Relaxed crystal structures

Ni(C4H6N8)(N3)2 (P-1), relaxed in r2SCAN:
{"group": "P-1", "cell": {"a": 6.596, "b": 9.198, "c": 9.336, "alpha": 74.02, "beta": 87.58, "gamma": 70.33}, "sites": [["Ni", "1a", 0, 0, 0], ["Ni", "1f", 0.5, 0, 0.5], ["C", "2i", 0.0271, 0.2265, 0.4216], ["C", "2i", 0.2223, 0.244, 0.8721], ["C", "2i", 0.3107, 0.5296, 0.658], ["C", "2i", 0.3776, 0.4701, 0.8235], ["N", "2i", 0.0623, 0.4622, 0.3573], ["N", "2i", 0.0805, 0.6161, 0.6268], ["N", "2i", 0.1191, 0.2557, 0.0906], ["N", "2i", 0.1235, 0.8888, 0.2212], ["N", "2i", 0.1258, 0.1788, 0.9853], ["N", "2i", 0.207, 0.3643, 0.0448], ["N", "2i", 0.233, 0.2064, 0.4354], ["N", "2i", 0.2494, 0.3548, 0.3944], ["N", "2i", 0.2699, 0.895, 0.2834], ["N", "2i", 0.2719, 0.3595, 0.9072], ["N", "2i", 0.2876, 0.8704, 0.9163], ["N", "2i", 0.3082, 0.8847, 0.7882], ["N", "2i", 0.3263, 0.8933, 0.6608], ["N", "2i", 0.4208, 0.8918, 0.3482], ["H", "2i", 0.0489, 0.8634, 0.5604], ["H", "2i", 0.2581, 0.2098, 0.7701], ["H", "2i", 0.3353, 0.5692, 0.874], ["H", "2i", 0.3525, 0.4307, 0.607], ["H", "2i", 0.3958, 0.6117, 0.6051], ["H", "2i", 0.448, 0.5909, 0.1632]]}

CaMg3Ni2H8 (C2/c), relaxed in r2SCAN:
{"group": "C2/c", "cell": {"a": 14.833, "b": 6.57, "c": 6.589, "beta": 116.84}, "sites": [["Mg", "8f", 0.2521, 0.4942, 0.0409], ["Ca", "4e", 0, 0.0177, 0.25], ["Mg", "4e", 0, 0.5257, 0.25], ["Ni", "8f", 0.1292, 0.2499, 0.1061], ["H", "8f", 0.232, 0.3101, 0.2946], ["H", "8f", 0.1302, 0.2787, 0.874], ["H", "8f", 0.0198, 0.3057, 0.0592], ["H", "8f", 0.1256, 0.0142, 0.1254]]}

CaMg3Ni2H8 (P21), relaxed in r2SCAN:
{"group": "P2_1", "cell": {"a": 6.731, "b": 6.493, "c": 6.536, "beta": 94.93}, "sites": [["Ca", "2a", 0.1205, 0.179, 0.8933], ["Mg", "2a", 0.2725, 0.8443, 0.4655], ["Mg", "2a", 0.7852, 0.8587, 0.5603], ["Mg", "2a", 0.6393, 0.2051, 0.0752], ["Ni", "2a", 0.4875, 0.5169, 0.2458], ["Ni", "2a", 0.0485, 0.6006, 0.701], ["H", "2a", 0.6531, 0.6253, 0.382], ["H", "2a", 0.879, 0.4718, 0.7918], ["H", "2a", 0.2815, 0.629, 0.222], ["H", "2a", 0.4594, 0.2896, 0.2999], ["H", "2a", 0.5764, 0.5131, 1.0304], ["H", "2a", 0.2432, 0.4748, 0.7378], ["H", "2a", 0.0467, 0.8086, 0.823], ["H", "2a", 1.0132, 0.6378, 0.4672]]}

CaMg3Ni2H8 (P-1), relaxed in r2SCAN:
{"group": "P-1", "cell": {"a": 8.362, "b": 6.578, "c": 6.509, "alpha": 90.02, "beta": 106.21, "gamma": 59.09}, "sites": [["Ca", "2i", 0.4882, 0.2505, 0.1102], ["Mg", "2i", 0.4248, 0.7465, 0.3586], ["Mg", "2i", -0.018, 0.0383, 0.2473], ["Mg", "2i", 0.03, 0.5099, 0.2568], ["Ni", "2i", 0.2051, 0.1122, 0.0605], ["Ni", "2i", 0.762, 0.3625, 0.4445], ["H", "2i", 0.3551, 0.0878, 0.2821], ["H", "2i", 0.6069, 0.5064, 0.2102], ["H", "2i", 0.2601, 0.1825, 0.8727], ["H", "2i", 0.6873, 0.513, 0.62], ["H", "2i", -0.0106, 0.288, 0.0441], ["H", "2i", 0.9617, 0.3296, 0.4523], ["H", "2i", 0.2496, 0.8548, 0.037], ["H", "2i", 0.7586, 0.1307, 0.4464]]}

Rb4NiPtAs4 (C2/m), relaxed in HSE06:
{"group": "C2/m", "cell": {"a": 14.558, "b": 6.843, "c": 6.11, "beta": 90.96}, "sites": [["Rb", "4i", 0.7918, 0, 0.2555], ["Rb", "4i", 0.414, 0, 0.2552], ["Ni", "2a", 0, 0, 0], ["Pt", "2c", 0, 0, 0.5], ["As", "8j", 0.1001, 0.176, 0.2344]]}

RbNaNiAs2 (Cmcm), relaxed in HSE06:
{"group": "Cmcm", "cell": {"a": 6.792, "b": 12.532, "c": 5.753}, "sites": [["Na", "4c", 0, 0.7976, 0.25], ["Rb", "4c", 0, 0.3914, 0.25], ["Ni", "4a", 0, 0, 0], ["As", "8g", 0.1775, 0.1119, 0.25]]}

Cs4NiPtAs4 (C2/m), relaxed in HSE06:
{"group": "C2/m", "cell": {"a": 14.971, "b": 7.157, "c": 6.301, "beta": 90.92}, "sites": [["Cs", "4i", 0.7922, 0, 0.2544], ["Cs", "4i", 0.4122, 0, 0.2545], ["Ni", "2a", 0, 0, 0], ["Pt", "2c", 0, 0, 0.5], ["As", "8j", 0.094, 0.168, 0.2351]]}

Cs8NiPt3As8 (C2/m), relaxed in HSE06:
{"group": "C2/m", "cell": {"a": 15.005, "b": 7.127, "c": 12.835, "beta": 90.46}, "sites": [["Cs", "4i", 0.7891, 0, 0.1226], ["Cs", "4i", 0.412, 0, 0.1254], ["Cs", "4i", 0.204, 0, 0.3704], ["Cs", "4i", 0.584, 0, 0.3733], ["Ni", "2a", 0, 0, 0], ["Pt", "4i", -0.005, 0, 0.2423], ["Pt", "2c", 0, 0, 0.5], ["As", "8j", 0.0929, 0.1687, 0.1157], ["As", "8j", 0.9012, 0.169, 0.373]]}

Cs4NiPtAs4 (Pnnm), relaxed in r2SCAN:
{"group": "Pnnm", "cell": {"a": 14.936, "b": 6.274, "c": 7.118}, "sites": [["Cs", "4g", 0.7919, 0.2631, 0], ["Cs", "4g", 0.4102, 0.2394, 0], ["Ni", "2a", 0, 0, 0], ["Pt", "2c", 0, 0.5, 0], ["As", "8h", 0.0942, 0.2294, 0.1694]]}

Cs4NiPtAs4 (Amm2), relaxed in r2SCAN:
{"group": "Amm2", "cell": {"a": 12.592, "b": 7.125, "c": 14.893}, "sites": [["Cs", "2a", 0, 0, 0.792], ["Cs", "2a", 0, 0, 0.4117], ["Cs", "2b", 0.5, 0, 0.8055], ["Cs", "2b", 0.5, 0, 0.4208], ["Cs", "4c", 0.2437, 0, 0.2147], ["Cs", "4c", 0.249, 0, 0.5964], ["Ni", "4c", 0.1183, 0, 0.0012], ["Pt", "4c", 0.3675, 0, 0.0117], ["As", "4d", 0, 0.1686, 0.0926], ["As", "4e", 0.5, 0.1698, 0.108], ["As", "8f", 0.239, 0.1693, 0.9119]]}
